Relaxed structures: Pnma Pd3B(001) on Im-3m Mo(110)

1 cell of Pd3B(001) on 6 of Mo(110), with [100] along [1-1-1]; the film is strained by +1.4% and −0.4% in the plane and −0.3% along its normal. The learned potential PET-MAD placed the film on the substrate, for up to three pairs of terminations. DFT then relaxed up to 6 Å on each side of the interface, with the rest of the substrate held and the rest of the film rigid, and the same atoms of each slab alone.

The interface (10 B, 36 Mo and 30 Pd atoms), relaxed in r2SCAN+rVV10:
76
Lattice="-5.4539 0 0 0 -7.713 0 0 0 38.4" pbc="T T F"
Mo -4.546 -6.425 7.528
Mo -1.819 -6.425 7.528
Mo -2.728 -3.854 7.528
Mo -0.001 -3.854 7.528
Mo -3.637 -1.283 7.528
Mo -0.91 -1.283 7.528
Mo -3.636 -5.142 9.648
Mo -0.909 -5.142 9.648
Mo -4.545 -2.571 9.648
Mo -1.818 -2.571 9.648
Mo -2.727 0 9.648
Mo 0 0 9.648
Mo -4.545 -6.428 11.874
Mo -1.818 -6.428 11.874
Mo -2.727 -3.857 11.874
Mo 0 -3.857 11.874
Mo -3.636 -1.286 11.874
Mo -0.909 -1.286 11.874
Mo -2.728 -7.712 14.092
Mo -3.636 -5.14 14.096
Mo -0.911 -5.14 14.1
Mo -4.542 -2.573 14.098
Mo -1.816 -2.572 14.103
Mo -5.45 -0.001 14.095
Mo -4.528 -6.416 16.299
Mo -1.818 -6.435 16.311
Mo -2.716 -3.855 16.335
Mo -0.007 -3.863 16.34
Mo -3.617 -1.294 16.317
Mo -0.933 -1.299 16.3
Mo -5.436 -7.694 18.344
Mo -4.549 -2.576 18.436
Mo -3.6 -5.191 18.474
Mo -0.958 -5.14 18.592
Mo -1.801 -2.567 18.611
Mo -2.707 -0.018 18.623
B -0.976 -7.433 20.262
Pd -3.401 -3.622 20.631
Pd -4.86 -6.095 20.688
Pd -4.807 -1.156 20.694
Pd -0.662 -3.64 20.981
Pd -2.192 -6.059 21.146
Pd -2.072 -1.201 21.182
B -3.617 -7.542 21.89
B -2.317 -3.614 22.462
Pd -0.101 -7.476 22.959
Pd -3.97 -4.982 23.024
Pd -3.934 -2.24 23.036
Pd -1.224 -4.991 23.622
Pd -1.202 -2.256 23.647
Pd -2.791 -7.467 23.796
B -5.101 -3.617 24.237
B -0.863 -7.477 24.918
Pd -3.19 -3.619 25.319
Pd -4.74 -6.094 25.411
Pd -4.735 -1.136 25.415
Pd -1.998 -6.1 26.103
Pd -1.996 -1.134 26.103
Pd -0.486 -3.618 26.191
B -3.571 -7.473 26.611
B -2.389 -3.616 27.279
Pd -0.03 -7.475 27.735
Pd -3.949 -4.991 27.792
Pd -3.947 -2.24 27.792
Pd -1.212 -4.982 28.494
Pd -1.21 -2.251 28.496
Pd -2.74 -7.473 28.592
B -5.051 -3.618 29.082
B -0.795 -7.475 29.724
Pd -3.207 -3.617 30.118
Pd -4.723 -6.063 30.27
Pd -4.721 -1.172 30.274
B -3.393 -7.472 30.819
Pd -1.95 -6.059 30.895
Pd -0.489 -3.617 30.902
Pd -1.949 -1.175 30.898

The strained slab of Pnma Pd3B(001) alone (10 B and 30 Pd atoms), relaxed in r2SCAN+rVV10:
40
Lattice="-5.4539 0 0 0 -7.713 0 0 0 24" pbc="T T F"
B -0.656 -7.485 6.913
Pd -4.672 -6.062 6.855
Pd -3.205 -3.629 6.87
Pd -4.672 -1.195 6.854
Pd -1.987 -6.075 7.492
Pd -1.986 -1.183 7.491
Pd -0.461 -3.629 7.644
B -3.536 -7.486 8.014
B -2.311 -3.63 8.682
Pd -0.017 -7.486 9.144
Pd -3.936 -4.996 9.264
Pd -3.936 -2.262 9.263
Pd -2.757 -7.486 10.009
Pd -1.218 -5.005 9.956
Pd -1.218 -2.253 9.956
B -5.099 -3.628 10.477
B -0.852 -7.486 11.116
Pd -4.708 -6.12 11.643
Pd -3.186 -3.629 11.573
Pd -4.707 -1.139 11.642
Pd -1.982 -6.112 12.354
Pd -0.47 -3.63 12.442
Pd -1.98 -1.146 12.354
B -3.555 -7.485 12.862
B -2.374 -3.628 13.53
Pd -0.015 -7.487 13.986
Pd -3.933 -5.004 14.043
Pd -3.931 -2.252 14.043
Pd -1.196 -4.995 14.745
Pd -1.194 -2.264 14.747
Pd -2.725 -7.485 14.843
B -5.035 -3.631 15.334
B -0.779 -7.488 15.975
Pd -3.191 -3.629 16.369
Pd -4.707 -6.076 16.522
Pd -4.705 -1.184 16.525
B -3.377 -7.484 17.07
Pd -1.934 -6.071 17.146
Pd -1.933 -1.187 17.149
Pd -0.473 -3.63 17.153
